Relaxed structures from a DFT study of these cases:
- MoO2Cl2 adsorbed on a full inhibitor layer of trichloro(propyl)silane (bound by Si(nPr)Cl3 + H* → SiC3H7Cl2* + HCl; 2.6 per nm²) on amorphous Si3N4 with 4.3 NH2 and 4.3 NH per nm²
- the reaction N-H* + MoO2Cl2 → N-MoO2Cl* + HCl at a full inhibitor layer of trichloro(propyl)silane (bound by Si(nPr)Cl3 + H* → SiC3H7Cl2* + HCl; 2.6 per nm²) on amorphous Si3N4 with 4.3 NH2 and 4.3 NH per nm²
- the reaction N-[C3H7Cl2Si]* + MoO2Cl2 → N-MoOCl2(O[C3H7Cl2Si])* at a full inhibitor layer of trichloro(propyl)silane (bound by Si(nPr)Cl3 + H* → SiC3H7Cl2* + HCl; 2.6 per nm²) on amorphous Si3N4 with 4.3 NH2 and 4.3 NH per nm²
- MoO2Cl2 adsorbed on a full inhibitor layer of trichloro(propyl)silane (bound by Si(nPr)Cl3 + H* → SiC3H7Cl2* + HCl; 2.6 per nm²), less one molecule per cell, on amorphous Si3N4 with 4.3 NH2 and 4.3 NH per nm²
- the reaction N-H* + MoO2Cl2 → N-MoO2Cl* + HCl at a full inhibitor layer of trichloro(propyl)silane (bound by Si(nPr)Cl3 + H* → SiC3H7Cl2* + HCl; 2.6 per nm²), less one molecule per cell, on amorphous Si3N4 with 4.3 NH2 and 4.3 NH per nm²
- the reaction N-[C3H7Cl2Si]* + MoO2Cl2 → N-MoOCl2(O[C3H7Cl2Si])* at a full inhibitor layer of trichloro(propyl)silane (bound by Si(nPr)Cl3 + H* → SiC3H7Cl2* + HCl; 2.6 per nm²), less one molecule per cell, on amorphous Si3N4 with 4.3 NH2 and 4.3 NH per nm²

They can include metastable forms and reference structures, such as a clean host or a free molecule. Learned potentials proposed many of the starting structures, and made any amorphous part.

A slab (C9Cl6H46N46Si34), relaxed in r2SCAN+rVV10 with the first 39 atoms held:
141
Lattice="10.7284 0 0 0.5929 10.8538 0 0 0 27.5" pbc="T T F"
H 2.188 4.547 6
H 5.754 2.33 6.18
H 10.494 4.261 6.169
H 3.997 7.335 6.398
H 6.981 8.052 6.417
H 3.483 2.948 6.589
H 6.258 10.457 6.727
H 5.228 4.859 6.786
Si 1.007 4.577 6.898
H 1.956 8.568 7.009
H 10.335 1.802 7.178
N 3.734 6.919 7.282
Si 5.192 1.868 7.478
N 3.711 2.662 7.536
N 8.811 6.255 7.483
H 2.967 10.382 7.474
N 5.474 0.144 7.553
H 8.732 0.884 7.605
H 11.187 8.916 7.608
N 0.959 6.191 7.706
Si 7.428 7.49 7.714
N 8.138 0.096 7.828
Si 4.791 5.75 7.882
Si 2.231 7.385 7.867
N 10.335 8.554 8.019
N 1.193 3.546 8.275
Si 10.277 6.88 8.401
N 3.258 10.443 8.433
Si 10.619 2.415 8.501
N 6.178 6.616 8.522
Si 6.697 0.455 8.707
N 6.376 2.136 8.839
Si 2.889 3.427 8.774
Si 9.291 9.658 8.783
Si 8.696 4.95 8.914
N 7.897 8.588 8.904
N 9.094 3.269 8.985
N 3.942 4.813 9.137
N 2.371 7.853 9.543
Si 2.27 0.797 9.616
N 0.549 1.149 9.562
Si 3.488 9.258 9.629
Si 7.489 3.034 9.844
N 9.788 5.971 9.794
N 7.274 4.746 9.89
N 3.089 2.265 9.997
N 4.984 8.629 9.999
Si 6.638 8.922 10.042
Si 6.426 6.205 10.219
N 7.104 10.535 10.342
N 9.644 10.54 10.3
Si 3.923 5.089 10.824
N 3.427 10.557 10.807
Si 10.524 0.278 10.883
Si 1.971 7.056 11.089
N 7.024 7.605 11.132
N 5.007 6.286 11.218
N 2.297 5.339 11.267
N 7.759 2.485 11.477
Si 10.021 5.746 11.458
Si 8.43 10.338 11.495
Si 3.651 2.455 11.626
N 4.64 3.8 11.644
Si 4.712 7.937 11.618
N 0.973 9.675 11.554
N 0.388 7.048 11.749
N 10.516 4.118 11.828
N 3.034 8 12.111
N 4.741 1.268 12.212
N 10.464 1.349 12.269
Si 9.426 2.78 12.286
N 8.992 8.871 12.337
Si 4.378 10.711 12.263
Si 1.458 4.267 12.401
Si 10.652 8.575 12.367
Si 6.438 1.755 12.549
N 8.701 6.031 12.53
N 2.214 2.697 12.57
H 4.959 4.081 12.568
Si 7.937 7.537 12.569
N 5.235 9.273 12.601
Si 2.161 9.379 12.774
N 7.344 0.347 12.871
Si 1.256 1.41 13.228
H 8.654 5.397 13.322
N 2.921 10.838 13.298
H 5.835 9.199 13.407
N 0.893 8.768 13.838
H 8.112 10.811 13.783
N 9.023 3.217 13.911
N 6.244 2.724 13.979
N 1.581 4.984 13.951
H 6.986 3.422 14.073
H 1.305 5.948 14.079
N 7.224 7.813 14.146
H 9.83 3.607 14.386
H 8.661 2.485 14.51
Cl 4.64 6.188 14.491
H 7.768 8.553 14.59
N 0.803 1.863 14.826
H 1.321 4.423 14.751
H 10.713 1.41 15.211
H 3.591 3.404 15.264
Si 6.344 6.958 15.33
Cl 5.01 0.245 15.38
H 1.556 1.793 15.5
Si 5.637 2.22 15.491
Si 0.629 8.849 15.482
H 2.763 9.877 15.745
Cl 9.876 10.278 15.902
Cl 7.412 5.34 16.038
C 4.201 3.185 16.152
Cl 10.478 7.097 16.152
C 2.173 9.251 16.428
H 4.577 4.157 16.486
H 2.718 8.302 16.522
H 5.102 8.697 16.469
C 5.847 7.965 16.798
H 3.032 1.54 16.937
Cl 7.202 2.111 16.856
H 7.498 9.354 16.885
C 3.343 2.544 17.249
H 2.426 3.134 17.356
H 5.316 7.274 17.466
C 6.978 8.664 17.555
H 0.951 0.04 17.677
C 2.052 9.93 17.795
H 7.723 7.929 17.876
H 3.06 10.16 18.156
H 5.73 10.193 18.438
H 4.909 1.796 18.56
C 4.034 2.444 18.603
H 11.007 8.927 18.552
C 1.32 9.093 18.835
C 6.46 9.445 18.756
H 4.371 3.427 18.941
H 1.79 8.114 18.949
H 7.27 9.966 19.271
H 3.355 2.043 19.357
H 5.971 8.782 19.473
H 1.326 9.585 19.808

A slab (C9Cl8H46MoN46O2Si34), relaxed in r2SCAN+rVV10 with the first 39 atoms held:
146
Lattice="10.7284 0 0 0.5929 10.8538 0 0 0 27.5" pbc="T T F"
H 2.188 4.547 6
H 5.754 2.33 6.18
H 10.494 4.261 6.169
H 3.997 7.335 6.398
H 6.981 8.052 6.417
H 3.483 2.948 6.589
H 6.258 10.457 6.727
H 5.228 4.859 6.786
Si 1.007 4.577 6.898
H 1.956 8.568 7.009
H 10.335 1.802 7.178
N 3.734 6.919 7.282
Si 5.192 1.868 7.478
N 3.711 2.662 7.536
N 8.811 6.255 7.483
H 2.967 10.382 7.474
N 5.474 0.144 7.553
H 8.732 0.884 7.605
H 11.187 8.916 7.608
N 0.959 6.191 7.706
Si 7.428 7.49 7.714
N 8.138 0.096 7.828
Si 4.791 5.75 7.882
Si 2.231 7.385 7.867
N 10.335 8.554 8.019
N 1.193 3.546 8.275
Si 10.277 6.88 8.401
N 3.258 10.443 8.433
Si 10.619 2.415 8.501
N 6.178 6.616 8.522
Si 6.697 0.455 8.707
N 6.376 2.136 8.839
Si 2.889 3.427 8.774
Si 9.291 9.658 8.783
Si 8.696 4.95 8.914
N 7.897 8.588 8.904
N 9.094 3.269 8.985
N 3.942 4.813 9.137
N 2.371 7.853 9.543
Si 2.261 0.796 9.619
N 0.54 1.145 9.566
Si 3.485 9.261 9.632
N 9.799 5.953 9.791
Si 7.49 3.034 9.851
N 7.272 4.745 9.883
N 3.072 2.267 10.005
N 4.988 8.65 9.993
Si 6.641 8.93 10.041
Si 6.432 6.208 10.218
N 7.111 10.539 10.339
N 9.651 10.53 10.311
Si 3.931 5.091 10.814
N 3.408 10.556 10.816
Si 10.512 0.306 10.908
Si 1.971 7.062 11.084
N 7.003 7.619 11.142
N 5.001 6.295 11.184
N 2.312 5.35 11.278
N 7.766 2.493 11.489
Si 10.003 5.769 11.466
Si 8.43 10.339 11.503
Si 3.651 2.463 11.629
N 4.655 3.796 11.614
Si 4.733 7.943 11.604
N 11.099 7.076 11.703
N 0.934 9.722 11.662
N 10.528 4.177 11.947
N 3.045 8.009 12.082
N 4.736 1.269 12.21
N 10.474 1.397 12.273
Si 9.42 2.805 12.339
Si 4.372 10.714 12.272
Si 1.474 4.322 12.432
Si 10.63 8.561 12.397
N 8.97 8.869 12.365
H 5.048 4.054 12.514
N 8.64 6.017 12.481
Si 6.439 1.759 12.559
N 2.232 2.741 12.604
Si 7.904 7.536 12.596
N 5.25 9.281 12.595
Si 2.183 9.365 12.783
N 7.381 0.376 12.881
Si 1.262 1.437 13.245
H 8.693 5.46 13.329
N 2.915 10.843 13.313
H 5.702 9.156 13.491
H 7.882 10.691 13.729
N 0.953 8.576 13.841
N 6.217 2.725 13.977
N 8.972 3.214 13.954
N 1.655 5.204 13.968
H 6.947 3.435 14.082
H 2.637 5.149 14.239
Cl 5.056 5.752 14.214
N 7.214 7.778 14.187
H 8.593 2.473 14.531
H 9.732 3.635 14.475
H 1.157 4.748 14.73
H 7.824 8.45 14.655
N 0.771 1.896 14.821
O 3.146 7.728 14.974
H 10.677 1.435 15.19
H 3.435 3.172 15.161
Cl 5.114 0.204 15.363
Cl 10.033 6.686 15.367
Si 6.315 6.905 15.359
Mo 1.518 7.604 15.368
H 1.499 1.888 15.524
Si 5.581 2.223 15.48
Cl 9.583 10.426 15.97
C 4.052 3.081 16.066
H 4.871 8.708 16.145
H 4.312 4.105 16.35
Cl 7.34 5.487 16.437
C 5.471 7.94 16.635
O 1.299 8.897 16.709
H 3.077 1.363 16.938
Cl 7.064 2.273 16.913
Cl 1.956 5.863 16.985
H 4.752 7.281 17.138
C 3.247 2.417 17.189
H 2.268 2.906 17.231
H 7.162 9.197 17.159
Si 10.887 9.784 17.445
H 1.233 0.609 17.626
H 9.882 2.017 17.601
C 6.417 8.573 17.662
H 6.977 7.79 18.179
H 5.108 10.222 18.177
C 0.38 0.369 18.27
C 10.274 1.624 18.545
H 4.835 1.968 18.612
C 3.89 2.51 18.566
Cl 9.852 8.598 18.736
C 5.657 9.419 18.676
H 4.086 3.552 18.827
H 0.208 2.4 18.94
H 8.403 0.673 19.118
H 4.933 8.811 19.223
H 1.403 10.836 19.202
H 3.228 2.091 19.327
H 6.336 9.874 19.4
C 9.128 1.385 19.518
H 8.595 2.313 19.729
H 9.497 0.983 20.465

A slab (C6Cl6H40MoN46O2Si33), relaxed in r2SCAN+rVV10 with the first 39 atoms held:
134
Lattice="10.7284 0 0 0.5929 10.8538 0 0 0 27.5" pbc="T T F"
H 2.188 4.547 6
H 5.754 2.33 6.18
H 10.494 4.261 6.169
H 3.997 7.335 6.398
H 6.981 8.052 6.417
H 3.483 2.948 6.589
H 6.258 10.457 6.727
H 5.228 4.859 6.786
Si 1.007 4.577 6.898
H 1.956 8.568 7.009
H 10.335 1.802 7.178
N 3.734 6.919 7.282
Si 5.192 1.868 7.478
N 3.711 2.662 7.536
N 8.811 6.255 7.483
H 2.967 10.382 7.474
N 5.474 0.144 7.553
H 8.732 0.884 7.605
H 11.187 8.916 7.608
N 0.959 6.191 7.706
Si 7.428 7.49 7.714
N 8.138 0.096 7.828
Si 4.791 5.75 7.882
Si 2.231 7.385 7.867
N 10.335 8.554 8.019
N 1.193 3.546 8.275
Si 10.277 6.88 8.401
N 3.258 10.443 8.433
Si 10.619 2.415 8.501
N 6.178 6.616 8.522
Si 6.697 0.455 8.707
N 6.376 2.136 8.839
Si 2.889 3.427 8.774
Si 9.291 9.658 8.783
Si 8.696 4.95 8.914
N 7.897 8.588 8.904
N 9.094 3.269 8.985
N 3.942 4.813 9.137
N 2.371 7.853 9.543
Si 2.268 0.796 9.618
N 0.546 1.145 9.563
Si 3.485 9.26 9.629
Si 7.492 3.032 9.841
N 9.796 5.965 9.789
N 7.273 4.742 9.889
N 3.085 2.264 9.999
N 4.978 8.622 9.993
Si 6.635 8.918 10.037
Si 6.425 6.202 10.219
N 7.1 10.532 10.339
N 9.644 10.537 10.305
Si 3.922 5.091 10.826
N 3.428 10.558 10.81
Si 10.525 0.275 10.889
Si 1.967 7.055 11.09
N 7.031 7.597 11.103
N 5.011 6.282 11.246
N 2.292 5.336 11.259
N 7.768 2.471 11.47
Si 10.026 5.74 11.452
Si 8.425 10.343 11.498
Si 3.648 2.449 11.629
N 4.635 3.795 11.636
Si 4.704 7.942 11.615
N 0.972 9.673 11.567
N 0.385 7.049 11.748
N 10.519 4.111 11.824
N 3.028 7.989 12.128
N 4.737 1.267 12.229
N 10.469 1.347 12.275
Si 9.429 2.775 12.286
N 8.976 8.87 12.341
Si 4.377 10.704 12.271
Si 1.459 4.262 12.395
Si 10.637 8.575 12.365
Si 6.442 1.754 12.543
N 8.706 6.025 12.506
Si 7.926 7.527 12.545
N 2.215 2.693 12.582
H 4.987 4.06 12.551
N 5.244 9.273 12.59
Si 2.152 9.369 12.796
N 7.372 0.369 12.884
Si 1.256 1.401 13.236
H 8.632 5.393 13.296
N 2.921 10.826 13.311
H 5.826 9.129 13.411
H 7.918 10.691 13.741
N 6.251 2.768 13.94
N 9.021 3.213 13.917
N 1.582 4.996 13.94
N 0.87 8.762 13.851
H 7.041 3.414 14.044
N 7.085 7.751 14.033
H 1.23 5.937 14.056
H 9.831 3.604 14.388
H 6.523 6.985 14.379
H 8.685 2.456 14.503
H 1.35 4.43 14.745
N 0.796 1.833 14.841
H 7.673 8.082 14.79
H 3.054 7.188 14.905
H 3.397 3.298 15.129
H 10.699 1.378 15.208
H 4.249 8.445 15.243
Si 5.572 2.335 15.439
Cl 5.051 0.328 15.486
H 1.544 1.734 15.518
Si 0.512 8.807 15.478
C 3.696 7.61 15.681
H 4.418 6.831 15.945
Cl 9.715 10.191 15.865
C 4.114 3.334 15.961
H 4.448 4.379 16.001
O 7.037 5.507 15.969
Cl 10.349 7.004 16.053
H 2.45 10.045 16.17
C 1.922 9.194 16.621
Cl 7.05 2.463 16.904
H 1.524 3.868 16.922
C 2.912 8.055 16.907
H 3.094 1.908 17.224
C 3.459 2.94 17.286
H 2.372 7.204 17.331
Mo 7.029 5.963 17.59
H 1.481 9.555 17.555
C 2.32 3.877 17.671
Cl 7.021 8.206 17.686
H 3.609 8.392 17.681
H 2.685 4.902 17.758
H 4.212 2.944 18.079
O 5.58 5.422 18.238
H 1.878 3.594 18.629
Cl 8.761 5.097 18.733

A slab (C6Cl6H40MoN46O2Si33), relaxed in r2SCAN+rVV10 with the first 39 atoms held:
134
Lattice="10.7284 0 0 0.5929 10.8538 0 0 0 27.5" pbc="T T F"
H 2.188 4.547 6
H 5.754 2.33 6.18
H 10.494 4.261 6.169
H 3.997 7.335 6.398
H 6.981 8.052 6.417
H 3.483 2.948 6.589
H 6.258 10.457 6.727
H 5.228 4.859 6.786
Si 1.007 4.577 6.898
H 1.956 8.568 7.009
H 10.335 1.802 7.178
N 3.734 6.919 7.282
Si 5.192 1.868 7.478
N 3.711 2.662 7.536
N 8.811 6.255 7.483
H 2.967 10.382 7.474
N 5.474 0.144 7.553
H 8.732 0.884 7.605
H 11.187 8.916 7.608
N 0.959 6.191 7.706
Si 7.428 7.49 7.714
N 8.138 0.096 7.828
Si 4.791 5.75 7.882
Si 2.231 7.385 7.867
N 10.335 8.554 8.019
N 1.193 3.546 8.275
Si 10.277 6.88 8.401
N 3.258 10.443 8.433
Si 10.619 2.415 8.501
N 6.178 6.616 8.522
Si 6.697 0.455 8.707
N 6.376 2.136 8.839
Si 2.889 3.427 8.774
Si 9.291 9.658 8.783
Si 8.696 4.95 8.914
N 7.897 8.588 8.904
N 9.094 3.269 8.985
N 3.942 4.813 9.137
N 2.371 7.853 9.543
Si 2.267 0.795 9.618
N 0.545 1.145 9.563
Si 3.486 9.259 9.629
Si 7.493 3.031 9.841
N 9.798 5.961 9.789
N 7.272 4.741 9.888
N 3.086 2.262 9.995
N 4.979 8.623 10
Si 6.637 8.917 10.04
Si 6.426 6.201 10.219
N 7.097 10.532 10.34
N 9.638 10.539 10.309
Si 3.922 5.093 10.825
N 3.428 10.556 10.811
Si 10.521 0.277 10.887
Si 1.964 7.057 11.088
N 7.035 7.593 11.104
N 5.011 6.282 11.247
N 2.291 5.339 11.256
N 7.77 2.469 11.469
Si 10.028 5.739 11.452
Si 8.419 10.348 11.504
Si 3.65 2.447 11.623
N 4.634 3.795 11.63
Si 4.702 7.941 11.618
N 0.968 9.671 11.554
N 11.108 7.053 11.744
N 10.524 4.112 11.835
N 3.026 7.988 12.13
N 4.739 1.266 12.223
N 10.47 1.345 12.277
Si 9.431 2.773 12.29
Si 4.377 10.704 12.273
Si 1.468 4.261 12.393
Si 10.628 8.58 12.359
N 8.965 8.874 12.351
Si 6.44 1.762 12.543
H 4.986 4.057 12.546
N 8.701 6.018 12.502
N 2.217 2.688 12.571
Si 7.921 7.521 12.552
N 5.245 9.271 12.598
Si 2.145 9.373 12.784
N 7.371 0.378 12.894
Si 1.26 1.404 13.235
H 8.657 5.404 13.307
N 2.917 10.824 13.307
H 5.772 9.11 13.451
H 7.894 10.69 13.743
N 0.86 8.775 13.836
N 6.248 2.804 13.92
N 9.018 3.207 13.921
N 1.633 4.999 13.931
H 7.047 3.444 14.004
H 1.37 5.972 14.017
N 7.078 7.704 14.049
H 9.832 3.579 14.399
H 6.594 6.889 14.406
H 8.669 2.451 14.499
H 1.312 4.478 14.736
N 0.813 1.866 14.837
H 7.659 8.067 14.797
H 3.495 8.176 15.002
H 10.747 1.381 15.238
H 3.533 3.631 15.215
Si 5.593 2.421 15.442
Cl 4.882 0.477 15.475
H 1.583 1.811 15.495
Si 0.566 8.725 15.473
H 2.772 6.887 15.933
Cl 10.357 6.911 15.935
C 4.266 3.559 16.03
C 3.181 7.9 16.015
Cl 9.871 10.137 16.043
H 4.716 4.559 16.103
O 7.29 5.55 16.138
H 2.461 9.906 16.436
H 5.163 7.21 16.516
C 2.096 8.874 16.499
Cl 7.135 2.373 16.846
C 4.402 7.88 16.923
H 1.707 4.211 16.981
H 4.848 8.873 17.014
H 3.17 2.179 17.281
C 3.59 3.189 17.352
H 1.844 8.686 17.548
C 2.495 4.177 17.738
H 2.902 5.186 17.839
Mo 7.562 5.752 17.789
H 4.149 7.531 17.927
H 4.341 3.147 18.146
Cl 7.744 7.938 18.267
Cl 9.368 4.616 18.511
O 6.191 5.192 18.573
H 2.031 3.905 18.688

A slab (C6Cl6H40MoN46O2Si33), relaxed in r2SCAN+rVV10 with the first 39 atoms held:
134
Lattice="10.7284 0 0 0.5929 10.8538 0 0 0 27.5" pbc="T T F"
H 2.188 4.547 6
H 5.754 2.33 6.18
H 10.494 4.261 6.169
H 3.997 7.335 6.398
H 6.981 8.052 6.417
H 3.483 2.948 6.589
H 6.258 10.457 6.727
H 5.228 4.859 6.786
Si 1.007 4.577 6.898
H 1.956 8.568 7.009
H 10.335 1.802 7.178
N 3.734 6.919 7.282
Si 5.192 1.868 7.478
N 3.711 2.662 7.536
N 8.811 6.255 7.483
H 2.967 10.382 7.474
N 5.474 0.144 7.553
H 8.732 0.884 7.605
H 11.187 8.916 7.608
N 0.959 6.191 7.706
Si 7.428 7.49 7.714
N 8.138 0.096 7.828
Si 4.791 5.75 7.882
Si 2.231 7.385 7.867
N 10.335 8.554 8.019
N 1.193 3.546 8.275
Si 10.277 6.88 8.401
N 3.258 10.443 8.433
Si 10.619 2.415 8.501
N 6.178 6.616 8.522
Si 6.697 0.455 8.707
N 6.376 2.136 8.839
Si 2.889 3.427 8.774
Si 9.291 9.658 8.783
Si 8.696 4.95 8.914
N 7.897 8.588 8.904
N 9.094 3.269 8.985
N 3.942 4.813 9.137
N 2.371 7.853 9.543
Si 2.268 0.796 9.618
N 0.546 1.145 9.563
Si 3.486 9.259 9.629
Si 7.492 3.032 9.841
N 9.796 5.965 9.789
N 7.273 4.742 9.89
N 3.085 2.264 9.999
N 4.978 8.621 9.995
Si 6.635 8.918 10.037
Si 6.425 6.203 10.219
N 7.1 10.532 10.339
N 9.643 10.537 10.306
Si 3.922 5.091 10.826
N 3.428 10.557 10.81
Si 10.524 0.275 10.888
Si 1.967 7.056 11.09
N 7.033 7.596 11.103
N 5.012 6.282 11.247
N 2.292 5.336 11.259
N 7.767 2.471 11.471
Si 10.027 5.74 11.452
Si 8.424 10.343 11.499
Si 3.648 2.449 11.628
N 4.635 3.796 11.636
Si 4.703 7.942 11.616
N 0.971 9.673 11.567
N 0.385 7.049 11.749
N 10.52 4.11 11.824
N 3.028 7.989 12.129
N 4.737 1.267 12.228
N 10.469 1.347 12.275
Si 9.429 2.775 12.286
N 8.975 8.87 12.343
Si 4.378 10.704 12.27
Si 1.459 4.263 12.395
Si 10.637 8.575 12.366
Si 6.442 1.755 12.544
N 8.707 6.024 12.507
Si 7.926 7.526 12.545
N 2.215 2.693 12.581
H 4.984 4.06 12.552
N 5.243 9.273 12.592
Si 2.152 9.37 12.794
N 7.37 0.369 12.884
Si 1.257 1.402 13.236
H 8.633 5.392 13.296
N 2.921 10.827 13.309
H 5.825 9.132 13.413
H 7.922 10.694 13.743
N 6.25 2.771 13.94
N 9.022 3.215 13.917
N 1.582 4.997 13.94
N 0.87 8.765 13.85
H 7.033 3.425 14.039
N 7.083 7.744 14.033
H 1.233 5.938 14.056
H 9.833 3.602 14.39
H 6.52 6.975 14.374
H 8.676 2.464 14.504
H 1.35 4.431 14.745
N 0.797 1.834 14.841
H 7.666 8.076 14.792
H 3.027 7.158 14.979
H 3.406 3.314 15.145
H 10.694 1.387 15.206
H 4.244 8.412 15.233
Si 5.576 2.345 15.443
Cl 5.032 0.344 15.488
H 1.542 1.727 15.52
Si 0.523 8.828 15.48
C 3.686 7.609 15.724
Cl 9.71 10.195 15.858
C 4.131 3.361 15.968
H 4.472 4.404 15.986
O 7.068 5.508 15.984
H 4.4 6.836 16.019
Cl 10.394 7.021 16.091
H 2.47 10.083 16.102
C 1.94 9.259 16.599
Cl 7.062 2.454 16.901
H 1.523 3.852 16.929
C 2.926 8.131 16.935
H 3.143 1.956 17.281
C 3.487 2.996 17.307
H 2.386 7.311 17.417
H 1.509 9.67 17.518
Mo 7.067 5.983 17.599
C 2.33 3.921 17.664
H 2.667 4.96 17.691
Cl 7.06 8.226 17.676
H 3.639 8.507 17.676
H 4.243 3.041 18.096
O 5.617 5.45 18.255
H 1.911 3.676 18.641
Cl 8.795 5.115 18.744

A slab (C6Cl4H40N46Si33), relaxed in r2SCAN+rVV10 with the first 39 atoms held:
129
Lattice="10.7284 0 0 0.5929 10.8538 0 0 0 27.5" pbc="T T F"
H 2.188 4.547 6
H 5.754 2.33 6.18
H 10.494 4.261 6.169
H 3.997 7.335 6.398
H 6.981 8.052 6.417
H 3.483 2.948 6.589
H 6.258 10.457 6.727
H 5.228 4.859 6.786
Si 1.007 4.577 6.898
H 1.956 8.568 7.009
H 10.335 1.802 7.178
N 3.734 6.919 7.282
Si 5.192 1.868 7.478
N 3.711 2.662 7.536
N 8.811 6.255 7.483
H 2.967 10.382 7.474
N 5.474 0.144 7.553
H 8.732 0.884 7.605
H 11.187 8.916 7.608
N 0.959 6.191 7.706
Si 7.428 7.49 7.714
N 8.138 0.096 7.828
Si 4.791 5.75 7.882
Si 2.231 7.385 7.867
N 10.335 8.554 8.019
N 1.193 3.546 8.275
Si 10.277 6.88 8.401
N 3.258 10.443 8.433
Si 10.619 2.415 8.501
N 6.178 6.616 8.522
Si 6.697 0.455 8.707
N 6.376 2.136 8.839
Si 2.889 3.427 8.774
Si 9.291 9.658 8.783
Si 8.696 4.95 8.914
N 7.897 8.588 8.904
N 9.094 3.269 8.985
N 3.942 4.813 9.137
N 2.371 7.853 9.543
Si 2.264 0.794 9.618
N 0.541 1.14 9.562
Si 3.487 9.26 9.629
Si 7.496 3.03 9.837
N 9.799 5.961 9.786
N 7.273 4.74 9.889
N 3.08 2.261 9.996
N 4.98 8.623 10.002
Si 6.639 8.916 10.042
Si 6.426 6.201 10.219
N 7.098 10.531 10.344
N 9.637 10.527 10.315
Si 3.923 5.094 10.824
N 3.426 10.556 10.811
Si 10.522 0.268 10.889
Si 1.967 7.059 11.091
N 7.039 7.591 11.103
N 2.296 5.34 11.266
N 5.014 6.282 11.25
Si 10.034 5.736 11.446
N 7.781 2.458 11.456
Si 8.416 10.343 11.513
Si 3.651 2.448 11.622
N 4.639 3.792 11.61
Si 4.701 7.943 11.621
N 0.967 9.666 11.563
N 11.11 7.051 11.742
N 10.531 4.106 11.818
N 3.028 7.99 12.134
N 4.74 1.267 12.228
N 10.479 1.342 12.275
Si 9.44 2.768 12.275
Si 4.377 10.704 12.273
Si 1.466 4.261 12.398
Si 10.629 8.573 12.368
N 8.963 8.867 12.369
Si 6.438 1.766 12.537
H 5.035 4.041 12.511
N 8.713 6.014 12.498
N 2.225 2.694 12.578
Si 7.92 7.509 12.552
N 5.251 9.273 12.599
Si 2.144 9.369 12.796
N 7.363 0.38 12.899
Si 1.266 1.406 13.237
H 8.66 5.384 13.291
N 2.919 10.822 13.308
H 5.783 9.128 13.452
N 6.275 2.883 13.85
N 0.863 8.764 13.845
H 7.929 10.712 13.764
N 9.029 3.212 13.905
H 7.121 3.469 13.888
N 1.587 4.987 13.95
N 7.057 7.658 14.046
H 1.28 5.945 14.063
H 6.426 6.908 14.298
H 9.843 3.592 14.377
H 8.684 2.462 14.494
H 1.301 4.424 14.741
N 0.82 1.872 14.835
H 7.643 7.873 14.845
H 3.772 4.386 15.008
H 10.764 1.382 15.248
Si 5.567 2.8 15.395
H 1.598 1.842 15.484
Si 0.528 8.81 15.479
Cl 4.487 1.058 15.612
C 4.514 4.258 15.809
H 5.177 5.134 15.751
Cl 9.806 10.254 15.923
Cl 10.306 7.053 16.061
H 2.457 10.068 16.114
H 2.759 8.347 16.221
C 2.035 9.127 16.496
H 2.318 5.723 16.695
Cl 7.091 2.704 16.803
H 3.129 3.38 17.209
C 3.821 4.229 17.174
C 3.065 5.52 17.465
H 3.752 6.371 17.49
H 4.56 4.05 17.961
C 1.869 9.188 18.014
H 1.108 9.932 18.27
H 2.554 5.476 18.43
H 1.493 8.227 18.379
H 3.559 10.498 18.374
H 3.946 8.785 18.497
C 3.178 9.532 18.714
H 3.054 9.58 19.798
